Relaxed structures: Pmn21 AgCu2PS4(010) on C2/c BiVO4(110)

2 cells of AgCu2PS4(010) on 3 of BiVO4(110), with [10-1] along [1-1-2]; the film is strained by +2.9% and +1.1% in the plane and −1.6% along its normal. The learned potential PET-MAD placed the film on the substrate, for up to three pairs of terminations. DFT then relaxed up to 6 Å on each side of the interface, with the rest of the substrate held and the rest of the film rigid, and the same atoms of each slab alone.

The interface (12 Ag, 24 Bi, 24 Cu, 96 O, 12 P, 48 S and 24 V atoms), relaxed in r2SCAN+rVV10:
240
Lattice="-7.6648 6.323 0 -7.6664 -6.323 0 0 0 50.4" pbc="T T F"
O -9.778 -2.325 7.153
O -4.667 -2.325 7.153
O -7.222 3.998 7.153
Bi -6.342 -4.201 7.386
Bi -8.897 2.122 7.386
Bi -3.786 2.122 7.386
O -13.42 -0.037 7.566
O -8.31 -0.037 7.566
O -3.199 -0.037 7.566
O -8.209 -5.301 8.029
O -10.763 1.022 8.029
O -5.652 1.022 8.029
V -8.828 -1.511 8.229
V -3.718 -1.511 8.229
V -6.272 4.812 8.229
O -7.395 -2.547 8.524
O -9.949 3.776 8.524
O -4.839 3.776 8.524
O -5.26 -4.105 9.238
O -7.814 2.218 9.238
O -2.704 2.218 9.238
V -8.96 -5.154 9.528
V -11.514 1.169 9.528
V -6.404 1.169 9.528
O -9.644 -1.286 9.767
O -4.534 -1.286 9.767
O -7.088 5.037 9.767
O -12.183 -0.229 10.296
O -7.072 -0.229 10.296
O -1.962 -0.229 10.296
O -7.771 -4.564 10.563
Bi -11.449 -2.432 10.624
Bi -6.339 -2.432 10.624
O -10.325 1.76 10.563
O -5.215 1.76 10.563
Bi -8.893 3.891 10.624
Bi -14.027 0.146 11.874
Bi -8.916 0.146 11.874
Bi -3.806 0.146 11.874
O -10.191 -4.097 11.988
O -5.08 -4.097 11.988
O -7.635 2.226 11.988
O -8.228 -2.155 12.217
O -3.117 -2.155 12.217
O -5.672 4.168 12.217
O -10.783 -1.178 12.649
O -5.672 -1.178 12.649
O -8.227 5.145 12.649
V -8.941 -3.512 13.006
V -11.495 2.811 13.006
V -6.385 2.811 13.006
O -7.664 -4.643 13.297
O -10.218 1.681 13.297
O -5.108 1.681 13.297
O -12.773 0.281 13.893
O -7.663 0.281 13.893
O -2.552 0.281 13.893
V -11.496 -0.85 14.184
V -6.385 -0.85 14.184
V -1.275 -0.85 14.184
O -9.654 -3.183 14.541
O -4.543 -3.183 14.541
O -7.098 3.14 14.541
O -12.209 -2.207 14.973
O -7.099 -2.207 14.973
O -9.653 4.116 14.973
O -10.219 -0.305 15.216
O -5.108 -0.305 15.216
O -7.663 6.018 15.216
Bi -6.386 -4.543 15.348
Bi -8.941 1.78 15.348
Bi -3.83 1.78 15.348
Bi -8.941 -1.89 16.522
Bi -3.831 -1.89 16.522
Bi -6.385 4.433 16.522
O -12.774 0.195 16.653
O -7.663 0.195 16.653
O -2.553 0.195 16.653
O -8.229 -4.226 16.897
O -10.784 2.097 16.897
O -5.673 2.097 16.897
O -10.784 -3.249 17.329
O -5.674 -3.249 17.329
O -8.228 3.074 17.329
V -11.497 0.74 17.686
V -6.386 0.74 17.686
V -1.276 0.74 17.686
O -10.22 -0.391 17.977
O -5.109 -0.391 17.977
O -7.664 5.932 17.977
O -12.775 -1.79 18.573
O -7.664 -1.79 18.573
O -2.554 -1.79 18.573
V -11.498 -2.921 18.864
V -6.387 -2.921 18.864
V -8.941 3.402 18.864
O -12.21 1.069 19.221
O -7.099 1.069 19.221
O -1.989 1.069 19.221
O -7.06 -4.302 19.615
O -9.621 2.023 19.618
O -4.51 2.023 19.607
O -10.221 -2.363 19.885
O -5.14 -2.339 19.899
O -7.689 3.979 19.898
Bi -14.072 -0.294 19.987
Bi -8.959 -0.287 19.984
Bi -3.856 -0.269 19.994
Bi -8.978 -4.003 21.232
Bi -11.55 2.323 21.202
O -12.665 -1.894 21.323
O -7.578 -1.863 21.331
O -2.483 -1.888 21.307
Bi -6.44 2.308 21.273
O -10.794 0.096 21.527
O -0.58 0.082 21.537
O -5.691 0.094 21.577
O -13.316 1.172 22.103
O -3.104 1.202 22.08
O -8.216 1.184 22.16
V -11.453 -1.293 22.334
V -8.915 5.014 22.313
V -6.382 -1.281 22.373
O -10.099 -2.39 22.623
O -7.55 3.931 22.641
O -5.019 -2.385 22.686
O -10.529 2.412 23.298
O -7.834 -3.87 23.366
O -5.364 2.411 23.366
V -6.437 -4.921 23.639
V -9.153 1.345 23.629
V -3.919 1.4 23.622
O -12.233 -1.137 23.838
O -1.987 -1.126 23.822
O -7.145 -1.074 23.867
O -14.705 -0.065 24.187
O -9.735 -0.15 24.161
O -4.434 -0.107 24.199
Bi -8.965 -2.242 24.509
Bi -3.82 -2.223 24.479
Bi -6.385 4.148 24.495
O -5.413 -4.25 24.829
O -2.961 2.155 24.755
O -8.362 2.093 24.911
Cu -12.816 1.724 26.801
Cu -8.909 1.831 26.841
S -1.031 -0.567 26.911
S -13.011 -0.547 26.948
S -5.412 -0.511 26.946
S -8.756 -0.457 27.023
S -7.056 -3.364 27.387
Cu -8.809 -4.724 27.457
Cu -5.289 1.627 27.552
S -7.055 2.951 27.626
P -7.082 -1.288 27.845
S -10.885 2.364 27.879
P -7.027 5.048 27.883
Ag -10.885 -1.45 28.029
Ag -3.218 -1.42 28.019
S -3.204 2.354 28.045
Ag -7.009 -4.543 29.689
S -7.04 -0.871 29.882
Ag -7.045 1.653 29.871
P -10.875 1.835 29.949
S -7.037 5.571 29.886
P -3.203 1.844 30.07
S -10.872 -0.223 30.287
S -3.202 -0.226 30.304
S -4.892 -3.693 30.903
Cu -12.755 -1.387 30.877
Cu -9.011 -1.4 30.884
Cu -5.064 -1.408 30.887
S -9.197 2.642 30.905
Cu -8.99 4.921 30.877
S -9.168 -3.685 30.952
S -4.893 2.655 30.972
S -13.006 -0.493 32.998
S -8.711 -0.489 32.991
S -5.341 -0.493 32.998
S -1.045 -0.489 32.991
Cu -8.947 -4.516 33.092
Cu -12.787 1.81 33.106
Cu -8.946 1.807 33.092
Cu -5.121 1.81 33.106
S -7.053 -3.386 33.683
S -7.052 2.937 33.683
P -7.032 -1.309 33.9
P -7.031 5.014 33.9
Ag -10.86 -1.398 34.135
Ag -3.194 -1.398 34.135
S -10.872 2.388 34.199
S -3.207 2.388 34.199
S -7.04 -0.771 35.904
S -7.04 5.551 35.904
Ag -7.022 -4.556 35.971
Ag -7.021 1.767 35.971
P -10.865 1.853 36.203
P -3.2 1.853 36.203
S -10.882 -0.223 36.422
S -3.216 -0.223 36.422
Cu -12.778 -1.352 37.003
Cu -8.954 -1.351 36.997
Cu -5.113 -1.352 37.003
Cu -8.953 4.971 36.997
S -9.173 -3.654 37.101
S -4.878 -3.649 37.113
S -9.173 2.669 37.101
S -4.877 2.674 37.113
S -13.005 -0.484 39.133
S -8.736 -0.49 39.13
S -5.34 -0.484 39.133
S -1.07 -0.49 39.13
Cu -8.949 -4.517 39.242
Cu -8.948 1.806 39.242
Cu -12.78 1.814 39.255
Cu -5.114 1.814 39.255
S -7.036 -3.374 39.761
S -7.036 2.949 39.761
P -7.036 -1.309 40.011
P -7.036 5.014 40.011
S -10.862 2.351 40.339
S -3.196 2.351 40.339
Ag -10.875 -1.398 40.367
Ag -3.21 -1.398 40.367
S -7.042 -0.756 42.019
S -7.041 5.567 42.019
Ag -7.03 -4.525 42.072
Ag -7.029 1.798 42.072
P -10.87 1.888 42.396
P -3.205 1.888 42.396
Cu -12.649 -1.531 42.549
Cu -9.103 -1.528 42.548
Cu -4.984 -1.531 42.549
Cu -9.102 4.795 42.548
S -10.875 -0.198 42.804
S -3.21 -0.198 42.804
S -9.184 -3.643 43.252
S -4.89 -3.642 43.261
S -9.183 2.68 43.252
S -4.889 2.681 43.261

The strained slab of Pmn21 AgCu2PS4(010) alone (12 Ag, 24 Cu, 12 P and 48 S atoms), relaxed in r2SCAN+rVV10:
96
Lattice="-7.6648 6.323 0 -7.6664 -6.323 0 0 0 30.24" pbc="T T F"
S -13.016 -0.438 6.917
S -8.737 -0.437 6.92
S -5.351 -0.439 6.918
S -1.071 -0.437 6.921
S -7.045 -3.312 7.381
S -7.045 3.011 7.381
Cu -8.812 -4.632 7.602
Cu -12.944 1.69 7.6
Cu -8.811 1.691 7.602
Cu -5.279 1.69 7.6
P -7.044 -1.21 7.787
P -7.042 5.113 7.787
Ag -10.879 -1.319 8.084
Ag -3.212 -1.319 8.084
S -10.879 2.465 8.134
S -3.213 2.465 8.134
Ag -7.044 -4.513 9.795
S -7.038 -0.766 9.839
Ag -7.043 1.81 9.795
S -7.037 5.557 9.839
P -10.876 1.902 10.141
P -3.211 1.902 10.141
S -10.873 -0.162 10.389
S -3.207 -0.162 10.389
Cu -12.782 -1.322 10.929
Cu -8.961 -1.32 10.924
Cu -5.116 -1.323 10.929
Cu -8.961 5.003 10.924
S -9.173 -3.615 11.027
S -4.915 -3.619 11.033
S -9.173 2.708 11.027
S -4.914 2.704 11.033
S -13.009 -0.45 13.067
S -5.343 -0.45 13.067
S -8.714 -0.447 13.059
S -1.048 -0.447 13.059
Cu -8.95 -4.473 13.161
Cu -8.949 1.85 13.161
Cu -12.79 1.853 13.174
Cu -5.124 1.853 13.174
S -7.055 -3.344 13.751
S -7.055 2.979 13.751
P -7.035 -1.267 13.968
P -7.034 5.056 13.968
Ag -10.863 -1.356 14.204
Ag -3.197 -1.356 14.204
S -10.875 2.43 14.267
S -3.21 2.43 14.267
Ag -7.025 -4.513 16.04
S -7.043 -0.729 15.972
Ag -7.024 1.81 16.04
S -7.042 5.594 15.972
P -10.868 1.896 16.271
P -3.202 1.896 16.271
S -10.885 -0.18 16.49
S -3.219 -0.18 16.49
Cu -12.781 -1.309 17.072
Cu -8.957 -1.309 17.066
Cu -5.116 -1.309 17.072
Cu -8.956 5.014 17.066
S -9.176 -3.611 17.17
S -4.881 -3.606 17.182
S -9.175 2.712 17.17
S -4.88 2.717 17.182
S -13.008 -0.441 19.202
S -8.738 -0.448 19.198
S -5.343 -0.441 19.202
S -1.073 -0.448 19.198
Cu -8.952 -4.475 19.311
Cu -8.951 1.848 19.311
Cu -12.783 1.856 19.323
Cu -5.117 1.856 19.323
S -7.039 -3.332 19.83
S -7.038 2.991 19.83
P -7.039 -1.267 20.079
P -7.038 5.056 20.079
Ag -10.878 -1.355 20.436
Ag -3.212 -1.355 20.436
S -10.865 2.393 20.407
S -3.199 2.393 20.407
Ag -7.033 -4.483 22.141
S -7.045 -0.714 22.088
Ag -7.032 1.84 22.141
S -7.044 5.609 22.088
P -10.873 1.93 22.465
P -3.208 1.93 22.465
Cu -12.652 -1.488 22.617
Cu -9.106 -1.485 22.617
Cu -4.986 -1.488 22.617
Cu -9.105 4.838 22.617
S -10.878 -0.155 22.873
S -3.212 -0.155 22.873
S -9.187 -3.601 23.321
S -4.893 -3.6 23.33
S -9.186 2.722 23.321
S -4.892 2.723 23.33
